Relaxed structures: Fm-3m NaCl(100) on Pmc21 InGaN2(010) [wurtzite (10-10)]

6 cells of NaCl(100) on 5 of InGaN2(010), with [001] along [001]; the film is strained by +0.3% and −1.8% in the plane and +0.5% along its normal. The learned potential PET-MAD placed the film on the substrate, for up to three pairs of terminations. DFT then relaxed up to 6 Å on each side of the interface, with the rest of the substrate held and the rest of the film rigid, and the same atoms of each slab alone.

The interface (42 Cl, 40 Ga, 40 In, 80 N and 42 Na atoms), relaxed in r2SCAN+rVV10:
244
Lattice="0 5.4497 0 -16.7056 0 0 0 0 56" pbc="T T F"
N -13.363 3.218 7.413
N -10.022 3.218 7.413
N -6.681 3.218 7.413
N -3.34 3.218 7.413
N 0.001 3.218 7.413
In -13.365 5.247 7.638
In -10.024 5.247 7.638
In -6.683 5.247 7.638
In -3.342 5.247 7.638
In -0.001 5.247 7.638
Ga -15.033 2.714 8.251
Ga -11.692 2.714 8.251
Ga -8.351 2.714 8.251
Ga -5.01 2.714 8.251
Ga -1.669 2.714 8.251
N -15.036 0.776 8.453
N -11.695 0.776 8.453
N -8.354 0.776 8.453
N -5.013 0.776 8.453
N -1.672 0.776 8.453
N -15.036 3.503 10.104
N -11.694 3.503 10.104
N -8.353 3.503 10.104
N -5.012 3.503 10.104
N -1.671 3.503 10.104
Ga -15.035 5.433 10.276
Ga -11.694 5.433 10.276
Ga -8.353 5.433 10.276
Ga -5.011 5.433 10.276
Ga -1.67 5.433 10.276
N -13.364 0.567 11.128
N -10.023 0.567 11.128
N -6.682 0.567 11.128
N -3.341 0.567 11.128
N 0 0.567 11.128
In -13.364 2.741 11.174
In -10.023 2.741 11.174
In -6.682 2.741 11.174
In -3.341 2.741 11.174
In 0 2.741 11.174
In -13.364 5.449 13.21
In -10.023 5.449 13.21
In -6.682 5.449 13.21
In -3.341 5.449 13.21
In 0 5.449 13.21
N -13.364 3.278 13.276
N -10.023 3.278 13.276
N -6.682 3.278 13.276
N -3.341 3.278 13.276
N 0 3.278 13.276
Ga -15.035 2.717 14.185
Ga -11.694 2.717 14.185
Ga -8.353 2.717 14.185
Ga -5.012 2.717 14.185
Ga -1.671 2.717 14.185
N -15.035 0.774 14.283
N -11.694 0.774 14.283
N -8.353 0.774 14.283
N -5.012 0.774 14.283
N -1.671 0.774 14.283
N -15.035 3.499 15.961
N -11.694 3.499 15.961
N -8.353 3.499 15.961
N -5.012 3.499 15.961
N -1.671 3.499 15.961
Ga -15.035 5.442 16.06
Ga -11.694 5.442 16.06
Ga -8.353 5.442 16.06
Ga -5.012 5.442 16.06
Ga -1.671 5.442 16.06
N -13.364 0.553 16.969
N -10.023 0.553 16.969
N -6.682 0.553 16.969
N -3.341 0.553 16.969
N 0 0.553 16.969
In -13.364 2.724 17.035
In -10.023 2.724 17.035
In -6.682 2.724 17.035
In -3.341 2.724 17.035
In 0 2.724 17.035
N -13.364 3.278 19.124
N -10.023 3.278 19.124
N -6.682 3.278 19.124
N -3.341 3.278 19.124
N 0 3.278 19.124
In -13.364 5.449 19.058
In -10.023 5.449 19.058
In -6.682 5.449 19.058
In -3.341 5.449 19.058
In 0 5.449 19.058
Ga -15.035 2.717 20.033
Ga -11.694 2.717 20.033
Ga -8.353 2.717 20.033
Ga -5.012 2.717 20.033
Ga -1.671 2.717 20.033
N -15.035 0.774 20.132
N -11.694 0.774 20.132
N -8.353 0.774 20.132
N -5.012 0.774 20.132
N -1.671 0.774 20.132
N -15.035 3.499 21.81
N -11.694 3.499 21.81
N -8.353 3.499 21.81
N -5.012 3.499 21.81
N -1.671 3.499 21.81
Ga -15.035 5.442 21.909
Ga -11.694 5.442 21.909
Ga -8.353 5.442 21.909
Ga -5.012 5.442 21.909
Ga -1.671 5.442 21.909
N -13.364 0.553 22.817
N -10.023 0.553 22.817
N -6.682 0.553 22.817
N -3.341 0.553 22.817
N 0 0.553 22.817
In -13.364 2.724 22.883
In -10.023 2.724 22.883
In -6.682 2.724 22.883
In -3.341 2.724 22.883
In 0 2.724 22.883
In -16.683 0.012 24.914
In -13.38 0.017 24.923
In -10.024 0.015 24.923
In -6.667 0.017 24.923
In -3.365 0.012 24.914
N -16.685 3.29 24.965
N -13.381 3.294 24.971
N -10.024 3.29 24.97
N -6.665 3.293 24.972
N -3.362 3.29 24.965
Ga -11.712 2.717 25.829
Ga -8.335 2.717 25.828
Ga -1.671 2.718 25.792
N -1.671 0.787 25.917
Ga -15.029 2.711 25.875
Ga -5.017 2.711 25.877
N -15.036 0.777 26.023
N -11.706 0.784 25.968
N -8.341 0.784 25.965
N -5.011 0.777 26.024
N -11.717 3.516 27.629
N -8.33 3.516 27.627
N -1.671 3.515 27.566
Ga -1.672 0.002 27.72
N -15.034 3.509 27.706
N -5.012 3.509 27.708
Ga -11.715 0.01 27.806
Ga -8.332 0.01 27.803
Ga -15.04 0.014 27.883
Ga -5.006 0.014 27.884
In -10.023 2.562 28.412
In -3.299 2.58 28.509
In -0.041 2.577 28.501
N -10.023 0.521 28.598
In -13.35 2.61 28.619
In -6.699 2.61 28.617
N -13.355 0.524 28.718
N -6.693 0.524 28.717
N -3.288 0.515 28.666
N -0.054 0.514 28.665
Na -1.685 0.348 30.735
Cl -1.694 3.09 31.036
Na -12.875 0.363 31.121
Na -7.207 0.363 31.113
Cl -12.87 3.116 31.233
Cl -7.215 3.115 31.228
Cl -15.605 0.439 31.878
Cl -10.044 0.424 31.929
Cl -4.479 0.44 31.875
Na -15.647 3.174 31.953
Na -10.043 3.16 31.956
Na -4.44 3.174 31.953
Cl -12.833 0.409 34.549
Cl -7.254 0.409 34.549
Na -15.622 0.424 34.589
Na -10.043 0.419 34.614
Na -4.465 0.424 34.587
Cl -1.691 0.411 34.584
Cl -15.616 3.148 34.622
Na -12.834 3.134 34.638
Cl -10.043 3.143 34.629
Na -7.253 3.134 34.638
Cl -4.471 3.148 34.622
Na -1.691 3.134 34.655
Cl -15.612 0.416 37.4
Na -12.828 0.416 37.4
Cl -10.044 0.416 37.4
Na -7.259 0.416 37.4
Cl -4.475 0.416 37.4
Na -1.691 0.416 37.4
Na -15.612 3.141 37.4
Cl -12.828 3.141 37.4
Na -10.044 3.141 37.4
Cl -7.259 3.141 37.4
Na -4.475 3.141 37.4
Cl -1.691 3.141 37.4
Na -15.612 0.416 40.191
Cl -12.828 0.416 40.191
Na -10.044 0.416 40.191
Cl -7.259 0.416 40.191
Na -4.475 0.416 40.191
Cl -1.691 0.416 40.191
Cl -15.612 3.141 40.191
Na -12.828 3.141 40.191
Cl -10.044 3.141 40.191
Na -7.259 3.141 40.191
Cl -4.475 3.141 40.191
Na -1.691 3.141 40.191
Cl -15.612 0.416 42.982
Na -12.828 0.416 42.982
Cl -10.044 0.416 42.982
Na -7.259 0.416 42.982
Cl -4.475 0.416 42.982
Na -1.691 0.416 42.982
Na -15.612 3.141 42.982
Cl -12.828 3.141 42.982
Na -10.044 3.141 42.982
Cl -7.259 3.141 42.982
Na -4.475 3.141 42.982
Cl -1.691 3.141 42.982
Na -15.599 0.422 45.79
Cl -12.824 0.418 45.759
Na -10.031 0.422 45.79
Cl -7.256 0.418 45.759
Na -4.462 0.422 45.79
Cl -1.687 0.418 45.759
Cl -15.608 3.142 45.759
Na -12.815 3.147 45.79
Cl -10.04 3.142 45.759
Na -7.247 3.147 45.79
Cl -4.471 3.142 45.759
Na -1.678 3.147 45.79
Na -12.822 0.418 48.507
Na -7.254 0.418 48.507
Na -1.685 0.418 48.507
Na -15.607 3.143 48.507
Na -10.038 3.143 48.507
Na -4.47 3.143 48.507
Cl -15.607 0.417 48.615
Cl -10.038 0.417 48.615
Cl -4.47 0.417 48.615
Cl -12.823 3.142 48.615
Cl -7.254 3.142 48.615
Cl -1.686 3.142 48.615

The strained slab of Fm-3m NaCl(100) alone (42 Cl and 42 Na atoms), relaxed in r2SCAN+rVV10:
84
Lattice="0 5.4497 0 -16.7056 0 0 0 0 30.24" pbc="T T F"
Cl -15.607 0.416 6.7
Cl -10.039 0.416 6.7
Cl -4.47 0.416 6.7
Cl -12.822 3.141 6.7
Cl -7.254 3.141 6.701
Cl -1.685 3.141 6.701
Na -12.823 0.417 6.811
Na -7.255 0.417 6.811
Na -1.686 0.417 6.811
Na -15.607 3.141 6.809
Na -10.037 3.142 6.81
Na -4.467 3.141 6.813
Na -15.611 0.415 9.512
Cl -12.828 0.415 9.55
Na -10.043 0.416 9.514
Na -4.474 0.416 9.512
Cl -15.612 3.14 9.549
Na -12.825 3.141 9.511
Cl -10.042 3.14 9.55
Na -7.256 3.142 9.513
Cl -4.474 3.141 9.55
Na -1.688 3.142 9.516
Cl -7.259 0.416 9.551
Cl -1.691 0.416 9.551
Cl -15.615 0.413 12.325
Na -12.831 0.413 12.325
Cl -10.047 0.413 12.325
Na -7.262 0.413 12.325
Cl -4.478 0.413 12.325
Na -1.694 0.413 12.325
Na -15.615 3.138 12.325
Cl -12.831 3.138 12.325
Na -10.047 3.138 12.325
Cl -7.262 3.138 12.325
Na -4.478 3.138 12.325
Cl -1.694 3.138 12.325
Na -15.615 0.413 15.116
Cl -12.831 0.413 15.116
Na -10.047 0.413 15.116
Cl -7.262 0.413 15.116
Na -4.478 0.413 15.116
Cl -1.694 0.413 15.116
Cl -15.615 3.138 15.116
Na -12.831 3.138 15.116
Cl -10.047 3.138 15.116
Na -7.262 3.138 15.116
Cl -4.478 3.138 15.116
Na -1.694 3.138 15.116
Cl -15.615 0.413 17.907
Na -12.831 0.413 17.907
Cl -10.047 0.413 17.907
Na -7.262 0.413 17.907
Cl -4.478 0.413 17.907
Na -1.694 0.413 17.907
Na -15.615 3.138 17.907
Cl -12.831 3.138 17.907
Na -10.047 3.138 17.907
Cl -7.262 3.138 17.907
Na -4.478 3.138 17.907
Cl -1.694 3.138 17.907
Na -15.602 0.42 20.715
Cl -12.827 0.415 20.684
Na -10.034 0.42 20.715
Cl -7.259 0.415 20.684
Na -4.465 0.42 20.715
Cl -1.69 0.415 20.684
Cl -15.611 3.14 20.684
Na -12.818 3.145 20.715
Cl -10.043 3.14 20.684
Na -7.25 3.145 20.715
Cl -4.474 3.14 20.684
Na -1.681 3.145 20.715
Na -12.825 0.416 23.432
Na -7.257 0.416 23.432
Na -1.688 0.416 23.432
Na -15.61 3.141 23.432
Na -10.041 3.141 23.432
Na -4.473 3.141 23.432
Cl -15.61 0.414 23.54
Cl -10.041 0.414 23.54
Cl -4.473 0.414 23.54
Cl -12.826 3.139 23.54
Cl -7.257 3.139 23.54
Cl -1.689 3.139 23.54

The interface (42 Cl, 40 Ga, 40 In, 80 N and 42 Na atoms), relaxed in r2SCAN+rVV10:
244
Lattice="0 5.4497 0 -16.7056 0 0 0 0 56" pbc="T T F"
N -15.035 3.511 7.327
N -11.694 3.511 7.327
N -8.353 3.511 7.327
N -5.012 3.511 7.327
N -1.671 3.511 7.327
Ga -15.038 5.277 7.693
Ga -11.697 5.277 7.693
Ga -8.356 5.277 7.693
Ga -5.015 5.277 7.693
Ga -1.673 5.277 7.693
N -13.368 0.595 8.276
N -10.026 0.595 8.276
N -6.685 0.595 8.276
N -3.344 0.595 8.276
N -0.003 0.595 8.276
In -13.364 2.744 8.275
In -10.023 2.744 8.275
In -6.681 2.744 8.275
In -3.34 2.744 8.275
In 0.001 2.744 8.275
N -13.366 3.261 10.438
N -10.025 3.261 10.438
N -6.684 3.261 10.438
N -3.343 3.261 10.438
N -0.002 3.261 10.438
In -13.367 5.421 10.428
In -10.026 5.421 10.428
In -6.685 5.421 10.428
In -3.344 5.421 10.428
In -0.003 5.421 10.428
Ga -15.036 2.728 11.34
Ga -11.695 2.728 11.34
Ga -8.354 2.728 11.34
Ga -5.013 2.728 11.34
Ga -1.671 2.728 11.34
N -15.037 0.78 11.451
N -11.696 0.78 11.451
N -8.355 0.78 11.451
N -5.014 0.78 11.451
N -1.673 0.78 11.451
N -15.035 3.499 13.13
N -11.694 3.499 13.13
N -8.353 3.499 13.13
N -5.012 3.499 13.13
N -1.671 3.499 13.13
Ga -15.035 5.442 13.228
Ga -11.694 5.442 13.228
Ga -8.353 5.442 13.228
Ga -5.012 5.442 13.228
Ga -1.671 5.442 13.228
N -13.364 0.553 14.137
N -10.023 0.553 14.137
N -6.682 0.553 14.137
N -3.341 0.553 14.137
N 0 0.553 14.137
In -13.364 2.724 14.203
In -10.023 2.724 14.203
In -6.682 2.724 14.203
In -3.341 2.724 14.203
In 0 2.724 14.203
In -13.364 5.449 16.227
In -10.023 5.449 16.227
In -6.682 5.449 16.227
In -3.341 5.449 16.227
In 0 5.449 16.227
N -13.364 3.278 16.293
N -10.023 3.278 16.293
N -6.682 3.278 16.293
N -3.341 3.278 16.293
N 0 3.278 16.293
Ga -15.035 2.717 17.201
Ga -11.694 2.717 17.201
Ga -8.353 2.717 17.201
Ga -5.012 2.717 17.201
Ga -1.671 2.717 17.201
N -15.035 0.774 17.3
N -11.694 0.774 17.3
N -8.353 0.774 17.3
N -5.012 0.774 17.3
N -1.671 0.774 17.3
N -15.035 3.499 18.978
N -11.694 3.499 18.978
N -8.353 3.499 18.978
N -5.012 3.499 18.978
N -1.671 3.499 18.978
Ga -15.035 5.442 19.077
Ga -11.694 5.442 19.077
Ga -8.353 5.442 19.077
Ga -5.012 5.442 19.077
Ga -1.671 5.442 19.077
N -13.364 0.553 19.986
N -10.023 0.553 19.986
N -6.682 0.553 19.986
N -3.341 0.553 19.986
N 0 0.553 19.986
In -13.364 2.724 20.052
In -10.023 2.724 20.052
In -6.682 2.724 20.052
In -3.341 2.724 20.052
In 0 2.724 20.052
N -13.364 3.278 22.141
N -10.023 3.278 22.141
N -6.682 3.278 22.141
N -3.341 3.278 22.141
N 0 3.278 22.141
In -13.364 5.449 22.075
In -10.023 5.449 22.075
In -6.682 5.449 22.075
In -3.341 5.449 22.075
In 0 5.449 22.075
Ga -15.035 2.717 23.05
Ga -11.694 2.717 23.05
Ga -8.353 2.717 23.05
Ga -5.012 2.717 23.05
Ga -1.671 2.717 23.05
N -15.035 0.774 23.149
N -11.694 0.774 23.149
N -8.353 0.774 23.149
N -5.012 0.774 23.149
N -1.671 0.774 23.149
N -15.016 3.509 24.826
N -11.722 3.505 24.828
N -8.325 3.505 24.828
N -5.031 3.509 24.826
N -1.67 3.505 24.825
Ga -15.022 0.008 24.94
Ga -11.717 0.004 24.931
Ga -8.329 0.004 24.931
Ga -5.025 0.008 24.94
Ga -1.67 0.004 24.933
N -16.696 0.55 25.812
N -10.023 0.551 25.769
N -3.35 0.55 25.812
In -16.691 2.705 25.839
In -10.023 2.701 25.794
In -3.356 2.705 25.84
N -13.363 0.545 25.882
N -6.683 0.545 25.882
In -13.377 2.709 25.909
In -6.67 2.709 25.909
In -10.023 0.001 27.866
N -10.024 3.312 27.91
In -16.68 0.018 27.954
In -3.366 0.018 27.953
N -16.686 3.32 27.96
N -3.36 3.32 27.96
In -13.362 0.023 28.078
In -6.685 0.023 28.078
N -13.365 3.31 28.078
N -6.681 3.31 28.078
Ga -1.67 2.569 28.474
Ga -11.661 2.556 28.581
Ga -8.386 2.556 28.581
N -1.671 0.807 28.848
Ga -15.065 2.599 28.777
Ga -4.981 2.599 28.777
N -15.055 0.773 29.015
N -11.623 0.778 28.959
N -8.424 0.778 28.959
N -4.991 0.773 29.014
Na -10.021 0.592 31.033
Cl -15.485 3.306 31.149
Cl -4.562 3.305 31.149
Na -15.53 0.56 31.381
Na -4.516 0.559 31.38
Cl -10.023 3.315 31.387
Na -1.672 3.245 31.935
Cl -1.672 0.512 32.039
Cl -12.836 0.581 32.017
Cl -7.21 0.577 32.017
Na -12.736 3.313 31.983
Na -7.31 3.309 31.984
Cl -15.599 0.561 34.61
Cl -4.451 0.561 34.612
Na -10.024 3.295 34.601
Na -1.672 0.547 34.693
Na -12.785 0.571 34.678
Cl -10.025 0.57 34.675
Na -7.265 0.57 34.679
Na -15.581 3.286 34.715
Cl -12.827 3.296 34.698
Cl -7.223 3.295 34.698
Na -4.468 3.286 34.717
Cl -1.672 3.271 34.669
Na -15.594 0.565 37.465
Cl -12.809 0.565 37.465
Na -10.025 0.565 37.465
Cl -7.241 0.565 37.465
Na -4.456 0.565 37.465
Cl -1.672 0.565 37.465
Cl -15.594 3.289 37.465
Na -12.809 3.289 37.465
Cl -10.025 3.289 37.465
Na -7.241 3.289 37.465
Cl -4.456 3.289 37.465
Na -1.672 3.289 37.465
Cl -15.594 0.565 40.256
Na -12.809 0.565 40.256
Cl -10.025 0.565 40.256
Na -7.241 0.565 40.256
Cl -4.456 0.565 40.256
Na -1.672 0.565 40.256
Na -15.594 3.289 40.256
Cl -12.809 3.289 40.256
Na -10.025 3.289 40.256
Cl -7.241 3.289 40.256
Na -4.456 3.289 40.256
Cl -1.672 3.289 40.256
Na -15.594 0.565 43.047
Cl -12.809 0.565 43.047
Na -10.025 0.565 43.047
Cl -7.241 0.565 43.047
Na -4.456 0.565 43.047
Cl -1.672 0.565 43.047
Cl -15.594 3.289 43.047
Na -12.809 3.289 43.047
Cl -10.025 3.289 43.047
Na -7.241 3.289 43.047
Cl -4.456 3.289 43.047
Na -1.672 3.289 43.047
Cl -15.59 0.566 45.824
Cl -10.021 0.566 45.824
Cl -4.453 0.566 45.824
Cl -12.806 3.291 45.824
Cl -7.237 3.291 45.824
Cl -1.669 3.291 45.824
Na -12.796 0.571 45.855
Na -7.228 0.571 45.855
Na -1.659 0.571 45.855
Na -15.581 3.296 45.855
Na -10.012 3.296 45.855
Na -4.444 3.296 45.855
Na -15.588 0.567 48.572
Na -10.019 0.567 48.572
Na -4.451 0.567 48.572
Na -12.804 3.292 48.572
Na -7.235 3.292 48.572
Na -1.667 3.292 48.572
Cl -12.804 0.566 48.681
Cl -7.235 0.566 48.681
Cl -1.667 0.566 48.681
Cl -15.588 3.29 48.681
Cl -10.02 3.29 48.681
Cl -4.451 3.29 48.681
